Relaxed structures: P21/c La2Si2O7(011) on Pnma CaTiO3(001)

1 cell of La2Si2O7(011) on 2 of CaTiO3(001), with [100] along [100]; the film is strained by +0.4% and −3.5% in the plane and +1.6% along its normal. The learned potential PET-MAD placed the film on the substrate, for up to three pairs of terminations. DFT then relaxed up to 6 Å on each side of the interface, with the rest of the substrate held and the rest of the film rigid, and the same atoms of each slab alone.

The interface (28 Ca, 24 La, 168 O, 24 Si and 28 Ti atoms), relaxed in r2SCAN+rVV10:
272
Lattice="5.4441 0 0 0 15.2399 0 0 0 56" pbc="T T F"
O 1.772 0.066 7.519
O 1.772 3.748 7.519
O 1.772 7.685 7.519
O 1.772 11.368 7.519
O 5.259 5.718 7.993
O 5.259 13.337 7.993
Ca 2.885 5.718 8.219
Ca 2.885 13.338 8.219
Ca 2.925 1.908 8.43
Ti 0.283 3.86 8.446
Ti 0.284 7.574 8.445
Ca 2.925 9.528 8.43
Ti 0.283 11.48 8.446
Ti 0.284 15.194 8.445
O 5.277 1.907 8.457
O 5.277 9.527 8.457
O 3.809 4.017 9.527
O 3.809 7.417 9.527
O 3.809 11.637 9.527
O 3.809 15.037 9.527
O 1.05 4.062 10.075
O 1.051 7.368 10.072
O 1.05 11.682 10.075
O 1.051 14.988 10.072
O 2.573 1.905 10.705
O 2.573 9.525 10.705
Ti 2.793 0.005 11.08
Ti 2.794 3.811 11.081
Ca 5.234 5.717 11.097
Ti 2.793 7.625 11.08
Ti 2.794 11.431 11.081
Ca 5.234 13.337 11.097
Ca 0.244 1.906 11.155
Ca 0.244 9.526 11.155
O 2.837 5.715 11.495
O 2.837 13.335 11.495
O 4.298 0.312 12.229
O 4.297 3.498 12.229
O 4.298 7.932 12.229
O 4.297 11.118 12.229
O 1.579 0.304 12.666
O 1.579 3.506 12.666
O 1.579 7.924 12.666
O 1.579 11.126 12.666
O 0.099 5.715 13.38
O 0.099 13.335 13.38
Ca 2.947 1.905 13.744
Ca 2.947 9.525 13.744
Ti 0 0 13.788
Ti 0 3.81 13.788
Ca 2.497 5.715 13.832
Ti 0 7.62 13.788
Ti 0 11.43 13.788
Ca 2.497 13.335 13.832
O 5.345 1.905 14.196
O 5.345 9.525 14.196
O 3.865 4.114 14.91
O 3.865 7.316 14.91
O 3.865 11.734 14.91
O 3.865 14.936 14.91
O 1.143 4.114 15.347
O 1.143 7.316 15.347
O 1.143 11.734 15.347
O 1.143 14.936 15.347
O 2.623 1.905 16.061
O 2.623 9.525 16.061
Ca 5.219 5.715 16.425
Ca 5.219 13.335 16.425
Ti 2.722 0 16.469
Ca 0.225 1.905 16.513
Ti 2.722 3.81 16.469
Ti 2.722 7.62 16.469
Ca 0.225 9.525 16.513
Ti 2.722 11.43 16.469
O 2.821 5.715 16.877
O 2.821 13.335 16.877
O 4.302 0.304 17.591
O 4.302 3.506 17.591
O 4.302 7.924 17.591
O 4.302 11.126 17.591
O 1.579 0.304 18.028
O 1.579 3.506 18.028
O 1.579 7.924 18.028
O 1.579 11.126 18.028
O 0.099 5.715 18.742
O 0.099 13.335 18.742
Ca 2.947 1.905 19.107
Ca 2.947 9.525 19.107
Ti 0 0 19.151
Ti 0 3.81 19.151
Ca 2.497 5.715 19.194
Ti 0 7.62 19.151
Ti 0 11.43 19.151
Ca 2.497 13.335 19.194
O 5.345 1.905 19.559
O 5.345 9.525 19.559
O 3.862 4.112 20.238
O 3.865 7.307 20.206
O 3.897 11.746 20.261
O 3.9 14.936 20.287
O 1.159 4.103 20.735
O 1.164 7.32 20.703
O 1.171 11.732 20.733
O 1.182 14.945 20.738
O 2.651 9.524 21.399
O 2.667 1.919 21.502
Ca 5.192 5.725 21.686
Ti 2.684 3.806 21.822
Ti 2.691 7.65 21.8
Ca 0.286 9.582 21.785
Ca 5.236 13.332 21.804
Ca 0.247 1.795 21.859
Ti 2.67 11.45 21.904
Ti 2.73 15.166 21.917
O 2.886 5.73 22.198
O 2.853 13.316 22.279
O 4.486 7.863 22.697
O 4.468 3.621 22.778
O 4.43 11.186 22.822
O 4.438 0.175 22.925
O 1.673 0.261 23.448
O 1.724 7.889 23.408
O 1.654 11.097 23.43
O 1.774 3.619 23.533
O 0.283 5.775 24.216
Ti 5.356 3.798 24.313
Ti 5.298 7.631 24.264
Ti 5.228 11.367 24.411
O 0.254 13.236 24.424
Ca 2.638 5.766 24.472
Ti 5.437 15.23 24.532
Ca 2.921 1.859 24.645
O 5.424 1.966 24.698
O 0.2 9.483 24.941
Ca 2.46 9.458 24.918
O 3.845 7.585 25.302
Ca 2.528 13.264 25.261
O 3.99 4.123 25.499
O 3.813 11.31 25.5
O 3.894 15.044 25.526
O 1.045 0.067 26.293
O 2.797 1.966 26.993
La 4.712 9.08 27.218
O 1.935 8.787 27.29
Si 1.514 1.134 27.446
O 2.796 13.267 27.63
La 4.311 15.141 27.802
O 0.259 1.977 27.946
La 4.168 3.731 27.892
O 4.895 6.967 27.868
O 0.613 10.62 28.533
Si 1.918 9.68 28.649
O 0.229 13.502 28.626
O 1.993 0.186 28.729
O 3.358 10.385 28.661
Si 1.804 13.73 28.818
O 3.142 5.434 29.144
Si 4.582 6.217 29.226
O 0.201 4.975 29.394
La 4.526 11.841 29.948
O 3.694 2.807 30.157
O 1.814 8.993 30.178
O 2.368 13.27 30.249
O 4.595 7.206 30.515
La 1.838 4.308 30.918
O 4.631 0.674 31.343
Si 4.336 2.283 31.55
Si 1.772 9.889 31.542
O 0.582 10.99 31.554
O 3.138 10.748 31.831
O 4.925 13.329 31.826
Si 4.527 6.617 32.01
O 0.267 2.944 32.13
O 3.299 5.57 32.335
O 0.441 5.83 32.423
Si 4.673 14.762 32.48
La 1.84 12.918 32.556
O 3.266 2.606 32.742
O 1.404 9.092 32.896
O 4.209 7.789 33.031
O 3.32 14.733 33.362
O 0.461 14.875 33.565
La 4.616 10.017 33.721
La 1.934 7.151 33.914
La 4.564 4.318 34.166
La 1.88 1.45 34.361
O 0.59 11.829 34.516
O 3.177 11.972 34.716
O 2.282 3.68 35.044
O 5.096 2.379 35.186
O 3.23 8.863 35.339
La 4.654 13.786 35.53
Si 1.815 11.919 35.615
O 0.611 5.64 35.658
O 3.22 5.899 35.747
O 0.636 8.582 35.653
Si 1.983 4.87 36.08
O 3.356 0.666 36.187
Si 1.997 9.136 36.356
O 1.526 13.274 36.416
Si 4.712 1.516 36.486
O 0.524 0.504 36.602
O 1.821 10.713 36.685
La 4.618 7.291 37.177
O 1.982 4.396 37.629
O 2.377 8.365 37.712
O 4.539 2.39 37.847
O 4.155 13.667 37.768
La 1.907 14.736 38.297
O 4.704 11.316 38.794
O 0.562 6.29 38.876
Si 1.814 5.272 38.989
O 5.003 8.755 39.056
Si 4.53 12.893 39.123
O 3.173 6.121 39.285
Si 4.54 1.917 39.396
O 3.305 0.885 39.728
O 0.47 1.149 39.82
O 0.449 13.444 39.826
Si 4.711 10.106 39.861
La 1.869 8.238 39.952
O 3.295 13.166 40.138
O 1.433 4.412 40.292
O 4.238 3.109 40.427
O 3.349 10.052 40.758
O 0.489 10.195 40.961
La 4.645 5.337 41.117
La 1.963 2.471 41.311
La 4.592 14.878 41.562
La 1.908 12.01 41.757
O 0.619 7.149 41.912
O 3.206 7.292 42.112
O 2.31 14.24 42.44
O 5.125 12.938 42.582
O 3.259 4.183 42.735
La 4.683 9.105 42.926
O 0.665 3.902 43.049
Si 1.844 7.239 43.011
O 0.64 0.96 43.054
O 3.249 1.218 43.143
Si 2.013 0.186 43.472
O 3.426 11.253 43.646
Si 2.018 4.473 43.74
O 1.636 8.656 43.712
O 0.578 11.046 43.915
Si 4.795 12.107 43.925
O 1.831 6.053 44.08
La 4.629 2.494 44.662
O 2.076 14.881 44.983
O 2.388 3.763 45.133
O 4.312 8.987 45.257
O 4.754 12.946 45.32
La 2.059 10.132 45.558
O 4.668 6.545 46.141
O 0.688 1.528 46.236
Si 1.962 0.531 46.347
O 3.203 1.555 46.541
O 5.032 3.961 46.532
Si 4.779 8.133 46.53
O 0.896 8.408 46.943
Si 4.788 12.323 46.859
O 3.457 11.386 46.958
O 0.778 11.597 47.054
La 1.836 3.391 47.246
Si 4.704 5.353 47.252
O 1.832 14.764 47.592
O 3.808 8.369 47.815
O 3.258 5.328 48.007
O 4.529 13.312 48.11
O 0.482 5.59 48.306
La 2.258 12.872 48.388
La 2.039 7.23 48.515

The strained slab of P21/c La2Si2O7(011) alone (24 La, 84 O and 24 Si atoms), relaxed in r2SCAN+rVV10:
132
Lattice="5.4441 0 0 0 15.2399 0 0 0 34.56" pbc="T T F"
O 0.471 1.227 6.632
La 4.803 9.165 6.6
O 3.11 1.786 6.657
La 4.21 14.91 6.668
O 1.653 8.72 6.84
O 2.724 13.226 7.069
O 4.535 7.198 7.309
Si 1.778 1.495 7.553
La 4.662 3.415 7.702
O 3.355 10.341 7.99
O 0.596 10.691 7.988
O 0.18 13.714 8.018
Si 1.88 9.689 8.114
O 2.257 0.118 8.338
Si 1.782 13.749 8.286
O 1.38 2.685 8.539
O 3.267 5.196 8.459
Si 4.5 6.242 8.601
O 0.351 5.262 8.696
La 4.502 11.888 9.399
O 1.802 9.047 9.641
O 2.21 13.078 9.679
O 4.051 2.944 9.787
O 4.432 7.144 9.96
La 1.87 4.27 10.317
O 4.696 0.691 10.868
Si 1.738 9.908 11.025
O 0.512 10.971 11.031
Si 4.48 2.28 11.188
O 3.102 10.777 11.29
O 4.88 13.325 11.27
Si 4.506 6.591 11.475
O 0.383 2.899 11.85
O 3.289 5.54 11.82
O 0.437 5.819 11.895
La 1.836 12.908 12.027
Si 4.671 14.751 11.961
O 3.261 2.596 12.213
O 1.399 9.081 12.367
O 4.204 7.778 12.502
O 3.315 14.722 12.833
O 0.456 14.864 13.036
La 4.612 10.007 13.192
La 1.929 7.14 13.386
La 4.559 4.307 13.637
La 1.875 1.44 13.832
O 0.586 11.819 13.988
O 3.172 11.961 14.188
O 2.277 3.669 14.516
O 5.091 2.368 14.657
O 3.225 8.853 14.81
La 4.649 13.775 15.001
O 0.606 5.63 15.129
O 0.631 8.571 15.124
Si 1.81 11.909 15.086
O 3.215 5.888 15.218
Si 1.979 4.859 15.551
O 3.351 0.655 15.659
Si 1.992 9.125 15.828
O 1.522 13.263 15.887
Si 4.707 1.506 15.958
O 0.519 0.493 16.073
O 1.816 10.703 16.157
La 4.613 7.281 16.649
O 1.977 4.385 17.1
O 2.372 8.354 17.184
O 4.151 13.656 17.239
O 4.534 2.38 17.319
La 1.902 14.726 17.769
O 0.557 6.279 18.348
O 4.699 11.305 18.265
Si 1.809 5.261 18.46
O 4.999 8.744 18.527
Si 4.525 12.882 18.595
O 3.168 6.11 18.757
Si 4.536 1.906 18.867
O 3.3 0.875 19.2
O 0.466 1.139 19.291
Si 4.706 10.095 19.332
O 0.444 13.433 19.298
La 1.864 8.227 19.423
O 3.29 13.155 19.609
O 1.428 4.401 19.763
O 4.233 3.098 19.899
O 3.344 10.042 20.23
O 0.485 10.184 20.433
La 4.64 5.326 20.589
La 1.958 2.46 20.782
La 4.588 14.867 21.033
La 1.904 11.999 21.228
O 0.615 7.138 21.384
O 3.201 7.281 21.584
O 2.306 14.229 21.912
O 5.12 12.928 22.054
O 3.254 4.172 22.207
La 4.678 9.095 22.397
O 0.635 0.949 22.525
O 0.66 3.891 22.52
Si 1.839 7.228 22.483
O 3.244 1.208 22.614
Si 2.008 0.175 22.943
O 3.421 11.242 23.118
Si 2.013 4.462 23.211
O 1.632 8.645 23.183
O 0.573 11.036 23.387
Si 4.79 12.097 23.396
O 1.826 6.042 23.552
La 4.624 2.483 24.133
O 2.071 14.87 24.454
O 2.383 3.752 24.605
O 4.307 8.976 24.728
O 4.749 12.935 24.792
La 2.054 10.122 25.03
O 4.664 6.535 25.612
O 0.683 1.517 25.707
Si 1.957 0.521 25.819
O 3.198 1.544 26.012
O 5.028 3.95 26.003
Si 4.774 8.123 26.001
Si 4.783 12.312 26.331
O 0.892 8.397 26.415
O 3.452 11.375 26.43
O 0.774 11.586 26.526
La 1.832 3.38 26.717
Si 4.699 5.342 26.724
O 1.828 14.754 27.064
O 3.803 8.358 27.286
O 3.253 5.317 27.478
O 4.524 13.301 27.582
O 0.478 5.579 27.777
La 2.253 12.861 27.86
La 2.034 7.219 27.987
